Relaxed point defects in MnTiCoFe (F-43m)

Each is one defect in a periodic cell, named by the atoms that it adds and removes. Nearby atoms may have rearranged, and its site needn't be the most stable one. Unless it was free, the lattice is the bulk crystal's, which may come from another functional.

One interstitial H atom (Co8Fe8HMn8Ti8, net moment 40.3 μB), relaxed in r2SCAN with the lattice free:
33
Lattice="-5.8838 0.0002 5.8521 0 5.8524 5.8524 -5.8844 0.0003 -5.8527" pbc="T T T"
Mn -5.88 2.912 -2.932
Co -7.349 1.451 -1.471
Fe -4.407 1.451 -1.47
Mn -8.81 2.92 -0.002
Ti -5.88 2.907 -0.008
Mn -2.957 2.923 0.001
Mn -5.872 5.812 0.021
Fe -7.352 1.446 1.462
Co -4.41 1.446 1.459
Co -10.293 1.454 1.457
Fe -1.468 1.454 1.453
Co -7.348 4.377 1.456
Fe -4.415 4.377 1.456
Ti -8.838 2.925 2.908
Mn -5.875 2.925 2.908
Ti -2.93 2.921 2.911
Mn -8.81 5.835 2.913
Ti -5.88 5.841 2.926
Mn -2.957 5.832 2.909
Co -7.472 1.46 4.373
Fe -4.301 1.457 4.376
Co -10.293 4.376 4.378
Fe -7.352 4.371 4.387
Co -4.41 4.374 4.387
Fe -1.468 4.38 4.379
H -5.893 1.248 4.585
Mn -5.881 5.84 5.845
Ti -5.876 2.927 5.861
Ti -8.817 5.835 5.85
Ti -2.952 5.83 5.855
Co -7.345 4.378 7.307
Fe -4.42 4.379 7.306
Ti -5.876 5.824 8.758
